Relaxed point defects in CuGaCl4 (P-42c)

Each is one defect in a periodic cell, named by the atoms that it adds and removes. Nearby atoms may have rearranged, and its site needn't be the most stable one. Unless it was free, the lattice is the bulk crystal's, which may come from another functional.

One Cl vacancy (Cl31Cu8Ga8, charge +1), relaxed in r2SCAN:
47
Lattice="-10.8748 0 0 0 -10.8748 0 -5.4374 -5.4374 10.1192" pbc="T T T"
Cu -5.405 -5.459 0.101
Cl -4.08 -9.644 1.211
Cl -6.926 -6.725 1.247
Cl -1.468 -1.318 1.226
Cl -9.436 -9.636 1.283
Cl -1.436 -6.729 1.28
Cl -9.452 -4.164 1.315
Cl -3.955 -4.145 1.298
Cl -6.859 -1.297 1.278
Ga -2.784 -10.925 2.449
Ga -8.14 -10.846 2.55
Ga -2.694 -5.454 2.542
Ga -8.162 -5.443 2.546
Cl -4.03 -12.184 3.735
Cl -12.339 -9.681 3.717
Cl -9.292 -12.26 3.796
Cl -6.871 -9.59 3.8
Cl -9.411 -6.743 3.814
Cl -3.957 -6.745 3.786
Cl -6.858 -4.182 3.779
Cl -12.323 -4.145 3.803
Cu -11.193 -11.427 4.547
Cu -10.807 -5.365 5.016
Cu -5.405 -10.873 5.085
Cu -5.403 -5.454 5.065
Cl -12.202 -12.34 6.334
Cl -4.087 -9.433 6.32
Cl -6.681 -6.902 6.339
Cl -12.128 -6.797 6.331
Cl -4.139 -3.984 6.331
Cl -9.545 -3.945 6.332
Cl -6.697 -12.31 6.351
Ga -10.844 -13.562 7.564
Ga -5.415 -13.589 7.591
Ga -5.385 -8.178 7.566
Ga -11.459 -7.382 8.3
Cl -12.132 -14.865 8.828
Cl -6.705 -14.859 8.843
Cl -9.609 -12.238 8.795
Cl -6.671 -9.425 8.833
Cl -14.973 -6.893 8.833
Cl -9.397 -6.849 8.794
Cl -14.995 -12.339 8.854
Cl -12.083 -9.36 8.907
Cu -10.897 -5.596 9.98
Cu -16.29 -10.898 10.109
Cu -5.441 -5.464 10.08

One Cl vacancy (Cl31Cu8Ga8, charge -1), loosely relaxed in r2SCAN:
47
Lattice="-10.8748 0 0 0 -10.8748 0 -5.4374 -5.4374 10.1192" pbc="T T T"
Cu -10.856 -10.856 0.037
Cu -10.849 -5.438 0.028
Cl -4.023 -9.845 1.099
Cl -4.001 -4.192 1.227
Cl -9.424 -9.51 1.285
Cl -6.887 -6.708 1.305
Cl -1.452 -6.738 1.261
Cl -1.346 -1.323 1.334
Cl -6.993 -1.242 1.324
Cl -9.462 -4.155 1.358
Ga -2.716 -10.918 2.499
Ga -2.728 -5.435 2.505
Ga -8.129 -10.73 2.588
Ga -8.165 -5.461 2.566
Cl -6.716 -9.476 3.722
Cl -4.015 -6.729 3.734
Cl -3.981 -12.2 3.781
Cl -12.41 -9.59 3.765
Cl -12.327 -4.181 3.766
Cl -6.898 -4.158 3.817
Cl -9.429 -6.724 3.851
Cl -9.413 -11.723 4.078
Cu -5.396 -10.856 5.038
Cu -5.406 -5.443 5.053
Cu -10.963 -5.551 5.181
Cu -10.75 -10.312 5.489
Cl -12.071 -12.282 6.3
Cl -6.676 -12.304 6.334
Cl -4.133 -9.409 6.342
Cl -9.599 -3.992 6.31
Cl -4.131 -3.984 6.343
Cl -6.687 -6.875 6.361
Cl -12.319 -6.833 6.4
Ga -10.924 -8.652 7.096
Ga -10.873 -13.598 7.573
Ga -5.401 -13.576 7.597
Ga -5.398 -8.143 7.613
Cl -9.687 -7.236 8.588
Cl -12.111 -14.896 8.848
Cl -14.994 -12.304 8.844
Cl -6.686 -9.437 8.838
Cl -6.686 -14.842 8.853
Cl -9.604 -12.346 8.874
Cl -12.338 -9.421 8.886
Cl -15.016 -6.872 8.884
Cu -10.874 -5.791 9.824
Cu -10.959 -10.792 9.965

One Ga vacancy (Cl32Cu8Ga7, charge -3), relaxed in r2SCAN:
47
Lattice="-10.8748 0 0 0 -10.8748 0 -5.4374 -5.4374 10.1192" pbc="T T T"
Cl -3.948 -9.583 1.222
Cl -6.87 -6.659 1.225
Cl -9.433 -4.238 1.242
Cl -1.527 -1.24 1.199
Cl -1.457 -6.747 1.304
Cl -3.98 -4.14 1.309
Cu -9.963 -11.579 1.427
Cl -9.606 -9.313 1.435
Cu -6.389 -10.152 1.485
Cl -6.664 -1.548 1.464
Ga -2.739 -10.861 2.511
Ga -8.152 -5.458 2.53
Ga -2.715 -5.443 2.539
Cu -10.101 -10.164 3.529
Cl -9.621 -12.397 3.558
Cu -6.341 -11.589 3.586
Cl -6.684 -9.328 3.611
Cl -3.914 -12.135 3.838
Cl -12.407 -9.582 3.824
Cl -9.421 -6.68 3.83
Cl -3.989 -6.738 3.767
Cl -6.89 -4.234 3.835
Cl -12.315 -4.15 3.765
Cu -5.408 -5.51 5.104
Cu -10.881 -5.389 5.098
Cl -6.71 -12.243 5.921
Cl -9.636 -9.522 5.931
Cl -12.137 -6.923 6.281
Cl -4.175 -3.939 6.262
Cl -12.269 -12.529 6.542
Cl -4.032 -9.215 6.543
Cl -9.696 -4.076 6.538
Cl -6.607 -6.79 6.558
Ga -5.591 -13.482 7.351
Ga -10.731 -8.276 7.359
Ga -11.022 -13.711 7.822
Ga -5.283 -8.044 7.826
Cl -6.832 -14.655 8.641
Cl -15.143 -12.223 8.617
Cl -12.044 -9.519 8.649
Cl -9.473 -7.102 8.633
Cl -9.607 -12.375 8.907
Cl -6.684 -9.378 8.926
Cl -12.135 -14.964 9.241
Cl -15.03 -6.805 9.251
Cu -5.465 -10.966 10.092
Cu -10.82 -10.805 10.081

One interstitial Cl atom (Cl33Cu8Ga8, charge +1), relaxed in r2SCAN:
49
Lattice="-10.8748 0 0 0 -10.8748 0 -5.4374 -5.4374 10.1192" pbc="T T T"
Cu -0.048 -0.015 0.024
Cu -5.42 -10.666 0.308
Cl -9.333 -3.923 0.935
Cl -1.487 -6.662 1.116
Cl -6.804 -6.499 1.12
Cl -9.474 -9.638 1.318
Cl -3.935 -4.068 1.279
Cl -6.87 -1.293 1.309
Cl -1.499 -1.298 1.287
Cl -3.884 -9.491 1.523
Ga -8.1 -5.156 2.261
Ga -2.692 -5.43 2.474
Ga -8.236 -10.969 2.555
Ga -2.664 -10.92 2.662
Cl -9.57 -6.487 3.196
Cl -9.519 -12.401 3.596
Cl -3.995 -6.692 3.713
Cl -6.931 -4.051 3.741
Cl -3.997 -12.205 3.842
Cl -7.006 -9.658 3.819
Cl -12.24 -4.3 3.829
Cl -12.182 -9.796 3.989
Cu -5.417 -5.35 4.946
Cu -5.478 -10.897 5.063
Cu -10.891 -5.861 5.054
Cu -10.767 -11.176 5.212
Cl -9.879 -7.776 5.862
Cl -6.677 -6.805 6.234
Cl -6.718 -12.375 6.323
Cl -4.169 -9.388 6.278
Cl -4.156 -3.966 6.302
Cl -12.222 -12.569 6.382
Cl -9.641 -4.134 6.416
Cl -9.269 -10.42 6.537
Cl -12.524 -6.322 6.726
Ga -5.449 -8.095 7.511
Ga -5.438 -13.612 7.593
Ga -10.883 -13.725 7.686
Ga -11.05 -7.651 7.723
Cl -12.01 -9.393 8.605
Cl -6.735 -14.877 8.836
Cl -15.037 -12.332 8.846
Cl -6.747 -9.333 8.778
Cl -15.078 -6.821 8.805
Cl -9.556 -12.517 8.968
Cl -12.189 -14.765 9.117
Cl -9.646 -6.742 9.122
Cu -10.67 -10.774 9.955
Cu -5.422 -10.776 10.034

One interstitial Cl atom (Cl33Cu8Ga8, charge -1), relaxed in r2SCAN:
49
Lattice="-10.8748 0 0 0 -10.8748 0 -5.4374 -5.4374 10.1192" pbc="T T T"
Cu -5.906 -0.318 0.045
Cu -10.702 -0.091 0.131
Cl -3.142 -9.519 0.929
Cl -1.415 -6.675 1.172
Cl -3.979 -4.133 1.156
Cl -7 -6.539 1.319
Cl -7.297 -1.661 1.35
Cl -9.618 -4.14 1.373
Cl -1.204 -1.444 1.434
Cl -9.522 -9.579 1.49
Cl -6.13 -9.647 1.667
Ga -2.73 -5.44 2.408
Ga -2.472 -10.832 2.461
Ga -7.936 -10.741 2.611
Ga -8.269 -5.334 2.618
Cl -4.017 -11.995 3.557
Cl -4.04 -6.738 3.608
Cl -12.39 -4.181 3.735
Cl -9.366 -12.134 3.843
Cl -9.472 -6.71 3.846
Cl -12.255 -9.6 3.924
Cl -6.979 -4.126 3.917
Cl -7.279 -9.702 4.546
Cu -5.35 -10.803 4.97
Cu -5.366 -5.421 4.966
Cu -10.734 -10.912 5.102
Cu -10.958 -5.43 5.067
Cl -4.007 -3.952 6.116
Cl -12.232 -12.262 6.306
Cl -4.042 -9.415 6.304
Cl -12.265 -6.915 6.269
Cl -6.609 -6.84 6.334
Cl -9.693 -3.962 6.32
Cl -6.543 -12.375 6.392
Cl -9.708 -9.431 6.58
Ga -5.214 -13.66 7.538
Ga -5.332 -8.149 7.545
Ga -11.084 -13.657 7.554
Ga -11.059 -8.115 7.66
Cl -12.45 -15.012 8.544
Cl -6.414 -15.038 8.715
Cl -6.639 -9.43 8.759
Cl -14.931 -6.917 8.827
Cl -9.822 -12.464 8.915
Cl -14.881 -12.375 8.865
Cl -12.336 -9.408 8.893
Cl -9.82 -6.774 8.896
Cu -16.214 -10.905 10.006
Cu -10.961 -10.822 10.08

One interstitial Cu atom (Cl32Cu9Ga8, charge +1), relaxed in r2SCAN:
49
Lattice="-10.8748 0 0 0 -10.8748 0 -5.4374 -5.4374 10.1192" pbc="T T T"
Cu -0.074 -5.365 0.074
Cu -5.376 -0.068 0.057
Cl -9.388 -4.161 1.248
Cl -9.45 -9.598 1.289
Cl -3.991 -9.582 1.274
Cl -6.869 -6.729 1.279
Cl -1.453 -6.741 1.27
Cl -3.99 -4.157 1.292
Cl -6.924 -1.283 1.252
Cl -1.451 -1.285 1.285
Ga -2.721 -10.869 2.532
Ga -2.717 -5.451 2.532
Ga -8.125 -10.905 2.582
Ga -8.185 -5.415 2.572
Cl -3.997 -12.158 3.771
Cl -9.463 -12.143 3.78
Cl -12.337 -9.57 3.777
Cl -6.881 -9.576 3.785
Cl -9.438 -6.74 3.77
Cl -3.976 -6.746 3.78
Cl -12.312 -4.163 3.766
Cl -6.855 -4.177 3.78
Cu -10.91 -5.472 5.049
Cu -10.908 -10.838 5.067
Cu -5.398 -10.844 5.052
Cu -5.405 -5.475 5.067
Cl -12.174 -12.312 6.346
Cl -6.703 -12.291 6.334
Cl -9.594 -9.435 6.347
Cl -4.132 -9.413 6.342
Cl -12.178 -6.893 6.348
Cl -9.605 -4.021 6.335
Cl -4.135 -3.996 6.34
Cl -6.716 -6.872 6.353
Ga -10.845 -13.564 7.538
Ga -5.464 -13.623 7.539
Ga -10.881 -8.16 7.587
Ga -5.429 -8.152 7.588
Cl -12.156 -14.887 8.829
Cl -15.032 -12.298 8.828
Cl -12.17 -9.425 8.847
Cl -6.724 -9.425 8.828
Cl -15.008 -6.893 8.849
Cl -9.586 -6.894 8.835
Cl -6.713 -14.829 8.867
Cl -9.592 -12.363 8.867
Cu -10.804 -10.811 10.049
Cu -5.499 -5.507 10.048
Cu -13.609 -13.604 10.109

One interstitial Ga atom (Cl32Cu8Ga9, charge +3), loosely relaxed in r2SCAN:
49
Lattice="-10.8748 0 0 0 -10.8748 0 -5.4374 -5.4374 10.1192" pbc="T T T"
Cu -0.361 -4.901 0.403
Cu -5.102 -0.506 0.362
Cl -9.35 -4.072 1.203
Cl -6.955 -1.372 1.212
Cl -3.974 -9.667 1.27
Cl -9.342 -9.536 1.255
Cl -6.975 -6.789 1.257
Cl -1.474 -6.644 1.263
Cl -4.024 -4.069 1.373
Cl -1.433 -1.379 1.36
Ga -2.688 -10.902 2.575
Ga -2.758 -5.417 2.58
Ga -7.969 -10.992 2.667
Ga -8.346 -5.331 2.667
Cl -9.481 -12.086 3.745
Cl -12.312 -9.519 3.716
Cl -3.992 -6.806 3.729
Cl -3.943 -12.196 3.827
Cl -6.773 -9.588 3.773
Cl -9.56 -6.726 3.768
Cl -6.832 -4.24 3.75
Cl -12.373 -4.117 3.822
Cu -10.91 -10.736 5.037
Cu -5.402 -5.586 5.04
Cu -5.306 -10.837 5.065
Cu -11.023 -5.473 5.078
Cl -9.557 -9.377 6.288
Cl -6.756 -6.933 6.299
Cl -4.148 -4.124 6.35
Cl -6.636 -12.273 6.371
Cl -12.147 -12.201 6.352
Cl -4.083 -9.444 6.4
Cl -12.24 -6.871 6.397
Cl -9.659 -4.046 6.362
Ga -10.738 -13.401 7.445
Ga -5.544 -13.788 7.451
Ga -5.462 -8.194 7.546
Ga -10.854 -8.12 7.536
Cl -9.503 -6.86 8.748
Cl -6.814 -9.449 8.759
Cl -12.2 -14.778 8.861
Cl -6.804 -14.789 8.912
Cl -14.956 -12.417 8.856
Cl -9.493 -12.393 8.911
Cl -12.078 -9.406 8.851
Cl -15.105 -6.909 8.859
Cu -10.35 -10.528 9.735
Cu -5.965 -5.788 9.733
Ga -13.587 -13.604 10.113

One interstitial Ga atom (Cl32Cu8Ga9, charge +1), relaxed in r2SCAN:
49
Lattice="-10.8748 0 0 0 -10.8748 0 -5.4374 -5.4374 10.1192" pbc="T T T"
Cu -5.514 -0.062 0.036
Cl -3.728 -9.832 1.115
Cl -7.009 -6.101 1.131
Cl -3.887 -4.016 1.164
Cl -1.475 -6.702 1.272
Cl -6.862 -1.415 1.344
Cl -1.296 -1.445 1.328
Cl -9.36 -9.767 1.368
Ga -6.428 -8.732 1.365
Cl -9.692 -3.958 1.378
Ga -2.753 -5.386 2.47
Ga -2.591 -11.068 2.568
Ga -8.323 -5.111 2.627
Ga -8.227 -11.158 2.661
Cl -4.177 -6.634 3.604
Cl -9.386 -6.667 3.74
Cl -3.989 -12.249 3.771
Cl -12.32 -9.661 3.788
Cl -12.427 -4.157 3.835
Cl -9.556 -12.337 3.893
Cl -6.977 -3.987 3.929
Cl -6.992 -9.866 3.989
Cu -10.862 -5.406 4.987
Cu -10.904 -10.893 5.137
Cu -5.46 -5.354 5.073
Cu -5.306 -11.023 5.211
Cl -12.178 -6.903 6.177
Cl -9.564 -9.429 6.296
Cl -4.101 -9.392 6.256
Cl -6.696 -6.877 6.301
Cl -9.597 -4.003 6.334
Cl -12.21 -12.325 6.404
Cl -4.14 -3.978 6.362
Cl -6.705 -12.331 6.483
Ga -5.396 -8.152 7.532
Ga -10.887 -8.115 7.457
Ga -10.934 -13.665 7.557
Ga -5.39 -13.618 7.679
Cl -12.247 -15.093 8.651
Cl -12.179 -9.384 8.69
Cl -6.684 -9.427 8.765
Cl -14.963 -6.906 8.787
Cl -9.634 -6.867 8.759
Cl -6.656 -14.907 8.92
Cl -9.744 -12.52 9.023
Cl -14.994 -12.351 8.957
Cu -10.655 -10.597 9.872
Cu -5.447 -10.845 10.11
Cu -16.291 -5.563 10.099

Cu in place of one Ga atom (Cl32Cu9Ga7, charge -2), loosely relaxed in r2SCAN:
48
Lattice="-10.8748 0 0 0 -10.8748 0 -5.4374 -5.4374 10.1192" pbc="T T T"
Cu -10.786 -10.775 0.141
Cu -5.561 -10.942 0.156
Cl -3.956 -9.606 1.237
Cl -9.457 -9.441 1.239
Cl -1.464 -1.273 1.249
Cl -6.884 -6.702 1.263
Cl -1.446 -6.727 1.283
Cl -9.434 -4.176 1.268
Cl -3.997 -4.156 1.287
Cl -6.844 -1.443 1.253
Cu -8.199 -10.898 2.52
Ga -2.717 -10.877 2.526
Ga -8.157 -5.439 2.53
Ga -2.72 -5.442 2.528
Cl -9.47 -12.315 3.824
Cl -3.956 -12.15 3.812
Cl -12.354 -9.597 3.809
Cl -6.851 -9.454 3.785
Cl -9.427 -6.709 3.792
Cl -3.99 -6.73 3.773
Cl -12.327 -4.158 3.781
Cl -6.886 -4.175 3.798
Cu -10.797 -10.961 4.902
Cu -5.53 -10.776 4.899
Cu -5.442 -5.456 5.069
Cu -10.858 -5.422 5.072
Cl -6.675 -12.323 6.281
Cl -9.627 -9.411 6.273
Cl -12.169 -6.853 6.346
Cl -4.136 -4.019 6.344
Cl -12.183 -12.282 6.389
Cl -4.13 -9.457 6.386
Cl -6.693 -6.907 6.355
Cl -9.614 -3.966 6.359
Ga -10.904 -13.567 7.603
Ga -5.463 -13.606 7.565
Ga -5.404 -8.176 7.606
Ga -10.84 -8.139 7.567
Cl -6.738 -14.892 8.782
Cl -15.048 -12.339 8.819
Cl -9.573 -12.29 8.83
Cl -6.733 -9.456 8.833
Cl -12.132 -9.41 8.814
Cl -9.576 -6.855 8.793
Cl -12.116 -14.847 8.892
Cl -15.067 -6.897 8.896
Cu -10.886 -10.86 10.103
Cu -5.429 -10.896 10.103

Ga in place of one Cu atom (Cl32Cu7Ga9, charge +2), relaxed in r2SCAN:
48
Lattice="-10.8748 0 0 0 -10.8748 0 -5.4374 -5.4374 10.1192" pbc="T T T"
Cu -10.88 -5.444 0.098
Cl -9.462 -9.682 1.224
Cl -3.997 -9.552 1.205
Cl -6.878 -1.33 1.202
Cl -1.417 -1.199 1.222
Cl -1.466 -6.752 1.277
Cl -6.894 -6.717 1.283
Cl -3.996 -4.168 1.283
Cl -9.419 -4.131 1.277
Ga -8.153 -5.431 2.538
Ga -2.728 -5.448 2.536
Ga -8.061 -11.08 2.617
Ga -2.818 -10.678 2.621
Cl -3.965 -12.137 3.745
Cl -6.914 -9.627 3.749
Cl -9.505 -12.202 3.768
Cl -12.245 -9.562 3.772
Cl -3.972 -6.765 3.793
Cl -9.425 -6.722 3.774
Cl -12.328 -4.159 3.773
Cl -6.901 -4.12 3.792
Cu -5.426 -5.432 4.932
Cu -5.437 -10.881 5.048
Cu -10.871 -5.434 5.057
Cu -10.875 -10.884 5.178
Cl -12.197 -12.334 6.335
Cl -9.556 -9.414 6.326
Cl -12.152 -6.881 6.346
Cl -6.748 -6.797 6.35
Cl -4.115 -4.06 6.35
Cl -9.593 -3.982 6.343
Cl -6.692 -12.339 6.368
Cl -4.186 -9.404 6.366
Ga -5.241 -13.491 7.499
Ga -5.636 -8.253 7.497
Ga -10.884 -13.589 7.584
Ga -10.866 -8.161 7.58
Cl -12.182 -14.851 8.848
Cl -9.592 -12.33 8.834
Cl -12.154 -9.419 8.833
Cl -9.559 -6.902 8.842
Cl -6.632 -14.894 8.894
Cl -14.986 -12.316 8.916
Cl -6.76 -9.428 8.918
Cl -15.113 -6.852 8.896
Cu -10.869 -5.441 10.021
Cu -10.881 -10.883 10.105
Ga -5.439 -5.441 10.117
